Relaxed surfaces of LiCsK2Si2Ge2 (Pnma)

Miller indices refer to the conventional cell with roughly a = 7.8 Å, b = 9.9 Å, c = 12.5 Å. A slab's termination, or an adsorbate's site, needn't be the most stable one. Unless it was free, the lattice is the bulk crystal's, which may come from another functional.

A (001) slab (4 Cs, 8 Ge, 8 K, 4 Li and 8 Si atoms), relaxed in r2SCAN:
32
Lattice="7.8822 0 0 0 9.8652 0 0 0 27.5248" pbc="T T F"
K 2.476 5.384 8.367
K 2.476 9.414 8.367
Cs 5.285 2.466 9.068
Si 7.797 7.399 9.388
Si 1.189 2.466 9.512
Ge 5.669 6.143 9.648
Ge 5.669 8.655 9.648
Li 7.852 4.978 10.653
Li 7.852 9.819 10.653
Ge 2.259 1.213 11.383
Ge 2.259 3.72 11.383
Si 6.698 7.399 11.582
Si 0.115 2.466 11.693
Cs 2.837 7.399 11.995
K 5.255 0.586 12.936
K 5.255 4.347 12.936
K 1.314 0.586 14.589
K 1.314 4.347 14.589
Cs 6.778 7.399 15.529
Si 4.056 2.466 15.832
Si 2.757 7.399 15.943
Ge 6.2 1.213 16.142
Ge 6.2 3.72 16.142
Li 3.911 4.978 16.872
Li 3.911 9.819 16.872
Ge 1.728 6.143 17.877
Ge 1.728 8.655 17.877
Si 5.13 2.466 18.013
Si 3.856 7.399 18.137
Cs 1.344 2.466 18.457
K 6.417 5.384 19.158
K 6.417 9.414 19.158

A (101) slab (8 Cs, 16 Ge, 16 K, 8 Li and 16 Si atoms), relaxed in r2SCAN with the first 20 atoms held:
64
Lattice="9.8652 0 0 0 14.981 0 0 0 29.7859" pbc="T T F"
K 5.522 7.417 12.672
K 9.276 7.417 12.672
Ge 1.215 1.525 13.194
Ge 3.718 1.525 13.194
Si 2.466 3.689 13.191
Cs 7.399 0.675 13.323
Ge 1.215 10.297 13.987
Ge 3.718 10.297 13.987
Cs 7.399 10.561 14.805
K 0.589 13.533 14.893
K 4.343 13.533 14.893
K 5.522 3.987 15.185
K 9.276 3.987 15.185
Cs 2.466 6.959 15.273
Ge 6.148 7.224 16.091
Ge 8.65 7.224 16.091
Cs 2.466 1.864 16.755
Ge 6.148 1.014 16.883
Ge 8.65 1.014 16.883
Si 7.399 13.832 16.887
K 4.645 2.557 8.473
K 8.635 8.187 8.632
Cs 2.29 11.376 8.724
K 4.926 8.365 9.323
Ge 6.084 11.499 9.327
Ge 8.57 11.545 9.333
Ge 8.617 5.13 10.017
Ge 6.103 5.173 10.062
Si 7.386 3.006 10.203
Cs 2.293 5.808 10.206
K 9.523 14.977 10.273
Si 7.362 10.05 10.994
K 4.348 14.225 10.956
Si 2.478 2.27 11.152
Si 7.314 12.412 11.331
Li 9.845 3.346 11.613
Li 4.942 10.954 11.749
Li 9.81 11.014 11.699
Li 4.924 3.417 11.763
Si 2.487 9.346 11.996
Si 7.376 4.496 12.126
Si 2.453 11.755 12.364
K 0.532 10.024 17.586
K 4.4 10.027 17.579
Si 7.398 5.757 17.692
Si 2.466 13.025 17.803
Si 7.399 8.187 18
Li 0.029 6.427 18.344
Li 4.904 6.429 18.345
Li 4.941 14.146 18.404
Li 9.857 14.145 18.404
Si 2.466 5.027 18.728
Si 7.399 0.265 18.894
Si 2.466 7.403 18.897
Si 2.466 14.583 19.67
K 0.093 2.622 19.802
K 4.844 2.626 19.8
Ge 1.228 12.432 19.952
Ge 3.705 12.432 19.951
Cs 7.398 11.85 20.247
Ge 1.227 6.085 20.677
Ge 3.706 6.085 20.677
Cs 7.399 6.633 21.296
K 2.469 9.444 21.366

A (010) slab (8 Cs, 16 Ge, 16 K, 8 Li and 16 Si atoms), relaxed in r2SCAN:
64
Lattice="7.8822 0 0 0 12.7397 0 0 0 36.1104" pbc="T T F"
Li 4.392 5.935 8.301
K 1.16 9.227 8.993
Ge 6.28 7.224 9.226
K 4.972 10.474 9.222
Ge 1.901 12.451 9.355
Cs 1.107 4.803 10.338
Si 3.992 7.446 10.353
Cs 5.006 1.521 10.561
Si 5.234 5.343 10.585
Si 7.862 11.767 10.781
Si 1.033 1.178 11.108
Ge 6.1 7.379 11.7
Ge 2.257 11.864 11.863
K 1.34 8.727 12.533
K 5.252 10.483 12.787
Li 3.978 6.301 12.929
Li 0.05 12.69 13.285
K 6.733 3.815 13.534
K 2.655 2.298 13.902
Ge 1.735 5.591 14.103
Ge 5.684 0.737 14.543
Si 3.863 5.187 15.376
Si 2.84 7.393 15.434
Cs 6.733 7.705 15.463
Cs 2.804 11.3 15.697
Si 7.807 1.071 15.802
Si 6.811 11.594 15.759
Ge 1.706 5.485 16.607
Ge 5.665 0.655 17.048
K 6.529 3.926 17.317
K 2.683 2.337 17.64
Li 3.908 6.341 17.855
Li 0.033 12.71 18.256
K 1.258 8.707 18.471
K 5.294 10.296 18.793
Ge 6.159 7.025 19.062
Ge 2.235 11.855 19.504
Si 4.016 7.44 20.309
Cs 1.137 4.93 20.414
Si 5.012 5.224 20.351
Cs 5.09 1.335 20.647
Si 1.101 1.023 20.677
Si 0.078 11.557 20.734
Ge 6.139 7.107 21.567
Ge 2.206 11.961 22.007
K 1.286 8.668 22.209
K 5.09 10.185 22.577
Li 3.891 6.321 22.825
Li 7.845 12.671 23.181
K 6.571 4.113 23.323
K 2.601 2.357 23.577
Ge 1.684 5.494 24.247
Ge 5.723 1.009 24.41
Si 2.908 7.548 25.003
Si 3.961 5.397 25.33
Cs 6.818 7.891 25.549
Si 6.589 11.713 25.525
Si 7.831 1.076 25.757
Cs 2.834 11.173 25.772
Ge 2.04 6.081 26.756
Ge 5.543 0.854 26.884
K 6.851 4.104 26.888
K 2.781 2.857 27.117
Li 7.432 12.305 27.809

A (011) slab (8 Cs, 16 Ge, 16 K, 8 Li and 16 Si atoms), relaxed in r2SCAN:
64
Lattice="7.8822 0 0 0 16.1128 0 0 0 31.98" pbc="T T F"
Li 3.472 14.848 7.873
Cs 6.847 0.661 9.109
Cs 4.931 8.65 9.203
Ge 1.922 6.531 9.333
Ge 1.625 14.287 9.393
Si 2.69 0.485 9.486
Si 1.033 8.769 9.766
K 7.226 11.945 10.016
K 4.948 4.839 10.331
Si 3.922 14.661 10.404
K 1.331 3.556 10.908
Si 0.003 6.842 10.859
K 2.747 11.477 11.242
Ge 1.86 15.495 11.553
Ge 2.26 7.647 11.658
Li 3.947 0.996 11.901
Li 0.067 9.103 12.26
Ge 6.198 2.334 12.36
Ge 5.707 10.559 12.687
K 6.504 14.718 12.784
Si 4.045 3.335 13.211
K 5.272 6.957 13.235
Si 7.836 11.58 13.498
K 1.312 5.505 14.025
K 2.689 13.685 14.304
Ge 6.192 3.798 14.392
Si 5.095 1.541 14.467
Ge 5.685 12.046 14.714
Cs 1.159 1.314 14.75
Si 6.804 9.814 14.806
Cs 2.824 9.506 14.931
Li 3.969 3.92 15.854
Li 0.028 12.183 16.126
Cs 6.765 6.598 17.049
Si 2.863 6.29 17.174
Cs 5.1 14.79 17.23
Ge 1.744 4.058 17.266
Si 1.154 14.562 17.513
Ge 2.251 12.305 17.588
K 6.63 2.418 17.676
K 5.253 10.598 17.955
Si 3.895 4.524 18.482
K 1.331 9.147 18.745
Si 0.104 12.768 18.769
K 2.563 1.386 19.196
Ge 1.766 5.545 19.293
Ge 2.257 13.77 19.62
Li 4.008 7.001 19.72
Li 0.006 15.108 20.079
Ge 6.202 8.457 20.322
Ge 5.801 0.609 20.427
K 6.688 4.627 20.738
Si 3.944 9.261 21.121
K 5.272 12.547 21.072
Si 7.864 1.443 21.576
K 1.007 11.264 21.649
K 3.285 4.158 21.964
Si 4.974 7.335 22.214
Si 6.631 15.618 22.494
Ge 5.566 1.816 22.587
Ge 5.863 9.573 22.647
Cs 0.99 7.454 22.777
Cs 2.906 15.443 22.871
Li 7.413 1.256 24.107
